Relaxed crystal structures

Hg5As2I4 (I-4), relaxed in r2SCAN+rVV10:
{"group": "I-4", "cell": {"a": 8.544, "c": 10.438}, "sites": [["As", "2a", 0, 0, 0], ["As", "2c", 0, 0.5, 0.25], ["Hg", "8g", -0.016, 0.2503, 0.1245], ["Hg", "2b", 0, 0, 0.5], ["I", "8g", 0.1079, 0.2615, 0.6374]]}

Hg5As2Br4 (I-4), relaxed in r2SCAN+rVV10:
{"group": "I-4", "cell": {"a": 8.466, "c": 10.043}, "sites": [["As", "2a", 0, 0, 0], ["As", "2c", 0, 0.5, 0.25], ["Hg", "8g", -0.0195, 0.2497, 0.1253], ["Hg", "2b", 0, 0, 0.5], ["Br", "8g", 0.1148, 0.2449, 0.6339]]}

LiHg2AsI2 (I-42d), relaxed in r2SCAN+rVV10:
{"group": "I-42d", "cell": {"a": 8.57, "c": 10.513}, "sites": [["As", "4a", 0, 0, 0], ["Li", "4b", 0, 0, 0.5], ["Hg", "8d", -0.0185, 0.25, 0.125], ["I", "8d", 0.3836, 0.25, 0.125]]}

AgHg2AsI2 (I-42d), relaxed in r2SCAN+rVV10:
{"group": "I-42d", "cell": {"a": 8.852, "c": 9.947}, "sites": [["As", "4a", 0, 0, 0], ["Ag", "4b", 0, 0, 0.5], ["Hg", "8d", -0.0181, 0.25, 0.125], ["I", "8d", 0.3665, 0.25, 0.125]]}

AgHg2AsBr2 (I-42d), relaxed in r2SCAN+rVV10:
{"group": "I-42d", "cell": {"a": 8.639, "c": 9.58}, "sites": [["As", "4a", 0, 0, 0], ["Ag", "4b", 0, 0, 0.5], ["Hg", "8d", -0.0205, 0.25, 0.125], ["Br", "8d", 0.3717, 0.25, 0.125]]}

HgCdAsBr (I212121), relaxed in r2SCAN:
{"group": "I2_12_12_1", "cell": {"a": 6.408, "b": 6.199, "c": 13.256}, "sites": [["Cd", "4a", 0.2238, 0, 0.25], ["Hg", "4b", 0.25, 0.3674, 0], ["As", "4c", 0, 0.25, 0.1349], ["Br", "4c", 0, 0.25, 0.6422]]}

Hg2AsBr (Pmma), relaxed in r2SCAN+rVV10:
{"group": "Pmma", "cell": {"a": 10.52, "b": 4.744, "c": 9.72}, "sites": [["Hg", "2a", 0, 0, 0], ["Hg", "2e", 0.25, 0, 0.2733], ["As", "4i", 0.0128, 0, 0.2566], ["Hg", "4j", 0.9358, 0.5, 0.2969], ["Br", "2f", 0.25, 0.5, 0.4931], ["Br", "2f", 0.25, 0.5, 0.951]]}

Hg2AsCl (Pmma), relaxed in r2SCAN+rVV10:
{"group": "Pmma", "cell": {"a": 10.533, "b": 4.746, "c": 9.244}, "sites": [["Hg", "2a", 0, 0, 0], ["Hg", "2e", 0.25, 0, 0.286], ["As", "4i", 0.0133, 0, 0.2698], ["Hg", "4j", 0.9329, 0.5, 0.3018], ["Cl", "2f", 0.25, 0.5, 0.4917], ["Cl", "2f", 0.25, 0.5, 0.929]]}

Hg3CdAs2I2 (Pmc21), relaxed in r2SCAN+rVV10:
{"group": "Pmc2_1", "cell": {"a": 4.718, "b": 10.085, "c": 11.012}, "sites": [["Hg", "2a", 0, 0.0004, 0], ["Hg", "2a", 0, 0.2577, 0.2386], ["As", "2a", 0, 0.2492, 0.0119], ["As", "2a", 0, 0.247, 0.467], ["Cd", "2b", 0.5, 0.2671, 0.9119], ["Hg", "2b", 0.5, 0.3083, 0.5333], ["I", "2b", 0.5, 0.5094, 0.2468], ["I", "2b", 0.5, 0.9586, 0.2421]]}

Hg4As2BrCl (Pmma), relaxed in r2SCAN+rVV10:
{"group": "Pmma", "cell": {"a": 10.583, "b": 4.747, "c": 9.271}, "sites": [["Hg", "2a", 0, 0, 0], ["Hg", "2e", 0.25, 0, 0.2856], ["As", "4i", 0.0142, 0, 0.2692], ["Hg", "4j", 0.9363, 0.5, 0.3067], ["Cl", "2f", 0.25, 0.5, 0.4925], ["Br", "2f", 0.25, 0.5, 0.9478]]}

Hg4As2IBr (Pmma), relaxed in r2SCAN+rVV10:
{"group": "Pmma", "cell": {"a": 10.313, "b": 4.728, "c": 10.467}, "sites": [["Hg", "2a", 0, 0, 0], ["Hg", "2e", 0.25, 0, 0.2566], ["As", "4i", 0.0083, 0, 0.2381], ["Hg", "4j", 0.9325, 0.5, 0.2853], ["I", "2f", 0.25, 0.5, 0.4943], ["Br", "2f", 0.25, 0.5, 0.9591]]}

Hg5As2I4 (P21), relaxed in r2SCAN+rVV10:
{"group": "P2_1", "cell": {"a": 8.574, "b": 13.008, "c": 7.882, "beta": 121.36}, "sites": [["As", "2a", 0.2719, 0.057, 0.5723], ["As", "2a", 0.3729, 0.434, 0.7267], ["Hg", "2a", 0.3284, 0.2453, 0.6498], ["Hg", "2a", 0.4471, 0.9729, -0.0924], ["Hg", "2a", -0.0593, 0.011, 0.4231], ["Hg", "2a", 0.425, 0.0053, 0.3876], ["Hg", "2a", 1.0032, 0.2878, -0.0098], ["I", "2a", 0.9441, 0.4946, 0.0726], ["I", "2a", 0.7418, 0.1883, 0.0463], ["I", "2a", 0.9012, 0.2649, 0.5924], ["I", "2a", 0.3798, 0.2631, 0.237]]}

Hg5As2I4 (Cc), relaxed in r2SCAN+rVV10:
{"group": "Cc", "cell": {"a": 8.087, "b": 14.517, "c": 13.008, "beta": 92.34}, "sites": [["As", "4a", 0, 0.3168, 0.057], ["As", "4a", -0.0088, 0.3562, 0.4396], ["Hg", "4a", 0.9909, 0.3364, 0.2481], ["Hg", "4a", 0.4981, -0.0246, -0.0181], ["Hg", "4a", 0.2406, 0.2203, 0.0071], ["Hg", "4a", 0.7498, 0.224, 1.0031], ["Hg", "4a", -0.0088, 0.9942, 0.2872], ["I", "4a", -0.0007, 0.9669, 0.5086], ["I", "4a", 0.0717, 0.8162, 0.2271], ["I", "4a", 0.2194, 0.1378, 0.2747], ["I", "4a", 0.6665, 0.0519, 0.2437]]}

Hg3AsSe4I (P63mc), relaxed in r2SCAN+rVV10:
{"group": "P6_3mc", "cell": {"a": 7.751, "c": 9.986}, "sites": [["Hg", "6c", 0.4965, 0.5035, 0], ["As", "2a", 0, 0, 0.0113], ["Se", "2b", "1/3", "2/3", 0.1379], ["Se", "6c", 0.1508, 0.8492, 0.3789], ["I", "2b", "1/3", "2/3", 0.7212]]}
